Relaxed structures from a DFT study of interstitial H in a stack of amorphous Ta2O5 between TiN(001) electrodes

They can include metastable forms and reference structures, such as a clean host or a free molecule. Learned potentials proposed many of the starting structures, and made any amorphous part.

A periodic cell (N65O100Ta40Ti65, net moment 0.4 μB), relaxed in HSE06:
270
Lattice="10.79 0 0 0 10.79 0 -0.1678 -0.109 26.7477" pbc="T T T"
N 1.416 1.334 0.045
N 5.555 2.129 0.026
Ti 1.073 3.451 0.03
N 3.057 3.792 0.039
Ti 2.716 5.815 0.014
N 10.499 9.63 0.017
Ti 5.96 0.009 0.081
N 8.029 0.483 0.086
Ti 10.088 0.836 0.065
Ti 7.659 2.521 0.102
Ti 5.083 4.274 0.074
N 7.21 4.661 0.096
N 0.568 5.463 0.072
N 4.71 6.301 0.088
Ti 6.696 6.666 0.104
Ti 0.123 7.518 0.12
Ti 4.263 8.35 0.122
Ti 8.486 9.305 0.093
Ti 1.747 10.126 0.127
N 3.876 10.467 0.161
Ti 9.659 3.045 2.024
Ti 8.871 7.059 2.029
Ti 6.304 8.822 2.02
N 10.105 0.908 2.121
N 3.463 1.749 2.119
Ti 5.539 2.122 2.116
N 7.602 2.559 2.148
N 0.982 3.401 2.097
N 5.133 4.215 2.128
N 9.274 5.053 2.124
Ti 0.545 5.503 2.135
N 2.639 5.877 2.119
N 6.767 6.715 2.11
N 0.161 7.552 2.129
Ti 2.25 7.969 2.1
N 8.435 9.195 2.091
Ti 10.533 9.589 2.144
N 1.803 10.039 2.14
N 5.961 0.08 2.167
Ti 8.022 0.52 2.195
Ti 1.421 1.306 2.18
Ti 3.061 3.811 2.173
Ti 7.208 4.604 2.157
Ti 4.701 6.269 2.158
N 4.287 8.374 2.182
Ti 3.861 10.481 2.178
Ti 0.109 7.547 4.134
N 8.031 0.481 4.248
N 1.385 1.323 4.231
N 5.54 2.142 4.235
Ti 7.633 2.531 4.201
N 9.686 2.986 4.189
Ti 0.962 3.384 4.202
N 3.043 3.807 4.226
Ti 5.106 4.268 4.221
N 7.208 4.643 4.215
N 4.709 6.3 4.236
Ti 6.767 6.764 4.227
N 8.866 7.128 4.204
N 2.207 7.957 4.237
N 6.377 8.788 4.222
Ti 8.456 9.223 4.173
Ti 1.765 10.041 4.189
Ti 5.971 0.027 4.31
Ti 10.11 0.911 4.274
Ti 3.449 1.769 4.299
Ti 9.276 5.032 4.324
N 0.549 5.476 4.259
Ti 2.647 5.862 4.289
Ti 4.325 8.323 4.257
N 10.511 9.613 4.282
N 3.873 10.449 4.275
Ti 8.003 0.484 6.306
Ti 1.412 1.292 6.277
N 7.623 2.558 6.343
Ti 9.674 3.022 6.326
Ti 3.018 3.806 6.286
N 5.115 4.234 6.314
Ti 7.217 4.624 6.273
N 9.256 5.067 6.348
N 2.629 5.891 6.348
Ti 4.708 6.351 6.345
N 6.786 6.724 6.343
Ti 8.85 7.11 6.342
N 0.135 7.542 6.341
Ti 2.192 7.96 6.341
N 1.795 10.033 6.324
N 5.954 0.059 6.364
N 10.106 0.897 6.364
N 3.459 1.739 6.358
Ti 5.55 2.107 6.351
N 0.956 3.399 6.356
Ti 0.519 5.531 6.376
N 4.293 8.373 6.379
Ti 6.398 8.835 6.365
N 8.443 9.197 6.375
Ti 10.531 9.543 6.442
Ti 3.884 10.429 6.372
Ti 5.153 4.353 8.315
N 7.185 4.626 8.312
Ti 6.101 0.015 8.391
N 8.041 0.497 8.423
Ti 10.095 0.99 8.404
N 1.38 1.334 8.385
Ti 3.315 1.887 8.363
N 5.543 2.178 8.43
Ti 7.724 2.581 8.435
Ti 0.904 3.322 8.425
N 3.018 3.825 8.37
Ti 9.181 5.019 8.359
Ti 2.691 5.851 8.354
N 8.859 7.134 8.407
N 2.214 7.955 8.389
Ti 1.764 9.997 8.42
N 9.679 2.986 8.456
N 4.693 6.29 8.491
Ti 6.745 6.743 8.462
Ti 0.135 7.531 8.515
Ti 4.325 8.259 8.469
N 6.381 8.772 8.485
Ti 8.403 9.143 8.533
N 10.479 9.63 8.459
N 3.878 10.46 8.481
N 0.553 5.434 8.575
O 5.779 0.256 10.424
O 3.565 1.686 10.385
O 7.437 2.765 10.423
O 4.92 4.071 10.352
O 6.771 6.263 10.425
Ta 5.676 2.206 10.477
O 9.3 5.113 10.529
Ta 10.681 9.47 10.511
O 1.809 10.016 10.497
Ta 3.681 10.534 10.464
O 10.404 0.802 10.638
O 0.827 3.437 10.623
O 0.248 7.495 10.609
Ta 0.505 5.563 10.657
O 2.506 5.622 10.744
O 4.264 8.683 10.696
O 8.68 9.236 10.698
Ta 4.105 5.1 11.7
Ta 7.797 5.488 11.677
Ta 0.404 2.03 11.862
O 4.55 6.752 12.342
O 5.44 2.044 12.392
O 8.258 7.111 12.426
O 6.145 4.672 12.55
O 4.3 10.582 12.502
O 0.129 5.302 12.577
O 10.357 9.408 12.559
O 1.468 0.721 12.658
Ta 4.321 8.601 12.749
Ta 8.381 9.001 12.693
O 6.364 9.255 12.783
O 9.766 2.529 12.966
O 2.459 8.85 12.996
O 8.021 0.207 13.128
O 3.47 4.115 13.079
Ta 6.043 0.497 13.255
O 1.269 3.223 13.569
O 8.401 4.608 13.604
Ta 1.12 9.972 13.875
Ta 10.421 4.274 14.078
O 7.103 2.24 14.232
Ta 6.596 4.195 14.416
O 8.735 8.605 14.521
O 10.365 0.286 14.56
O 4.497 8.174 14.595
Ta 8.818 1.279 14.711
Ta 2.724 3.833 14.894
O 6.089 6.001 14.87
O 0.542 8.467 14.931
O 5.497 0.112 14.964
O 10.05 5.99 15.037
O 4.924 3.616 15.266
O 2.11 10.583 15.344
O 3.354 5.619 15.352
O 9.528 2.947 15.517
O 0.96 4.265 15.659
Ta 9.891 7.641 15.75
O 2.879 2.235 15.875
Ta 4.687 6.844 15.915
O 7.876 0.32 15.967
O 7.173 4.171 16.414
O 8.145 7.364 16.787
Ta 6.068 10.63 16.83
Ta 2.176 0.81 16.967
O 0.521 1.619 16.975
O 5.439 8.773 16.979
O 5.783 1.726 17.211
Ta 10.402 3.374 17.343
O 3.358 7.375 17.282
Ta 5.541 3.534 17.355
O 5.696 5.874 17.419
O 4.091 -0.069 17.478
O 9.299 4.966 17.504
O -0.039 7.809 17.528
Ta 7.649 5.878 17.679
O 3.717 3.87 17.805
O 1.887 9.775 17.907
Ta 3.678 8.91 18.233
O 1.042 4.071 18.281
O 7.233 10.481 18.344
O 10.075 10.239 18.461
O 9.557 2.691 18.827
O 2.347 1.588 18.876
O 6.103 3.673 19.127
Ta 0.456 8.798 19.056
Ta 2.591 3.752 19.318
O 7.843 6.42 19.48
O 2.409 8.178 19.728
O 4.933 8.93 19.669
Ta 8.588 10.342 19.658
O 2.74 5.421 20.014
O 9.443 8.583 20.019
O 0.357 7.079 20.286
O 1.047 10.388 20.365
O 6.032 1.049 20.471
O 3.857 2.83 20.523
O 9.715 4.841 20.574
Ta 2.135 0.976 20.741
O 9.182 0.986 20.7
Ta 9.295 6.648 20.728
Ta 9.404 2.923 20.812
O 1.244 2.961 20.825
O 7.345 9.551 20.887
Ta 5.723 2.877 21.011
Ta 5.531 10.064 21.045
O 3.663 0.047 21.137
O 7.668 3.179 21.155
Ta 2.165 6.844 21.267
O 5.592 4.536 22.102
O 1.117 5.416 22.232
O 3.79 6.496 22.154
O 8.895 6.844 22.507
O 1.517 1.337 22.636
O 5.51 2.016 22.742
O 9.995 2.979 22.651
O 1.815 8.04 22.714
O 5.478 9.239 22.703
Ta 1.348 3.647 22.814
O 10.358 9.874 22.763
O 3.1 3.916 23.08
Ta 4.634 5.345 23.466
Ta 0.479 0.141 23.754
O 5.822 6.687 24.206
Ta 9.028 6.941 24.517
O 7.87 8.517 24.497
Ta 5.435 1.927 24.609
O 0.66 3.411 24.625
O 9.018 5 24.584
Ta 2.132 7.823 24.605
Ta 5.901 8.768 24.551
O 7.497 2.461 24.719
Ta 9.345 3.029 24.686
O 2.814 6.041 24.692
O 0.041 7.393 24.723
O 5.854 -0.032 24.783
O 9.938 1.052 24.756
O 3.599 1.597 24.829
O 5.104 3.954 24.791
O 3.954 8.459 24.775
O 1.6 9.813 24.795
N 8.682 7.029 26.622
Ti 3.256 1.622 26.667
N 9.549 2.88 26.714
Ti 9.069 4.937 26.706
N 2.024 7.846 26.719
N 6.179 8.637 26.662
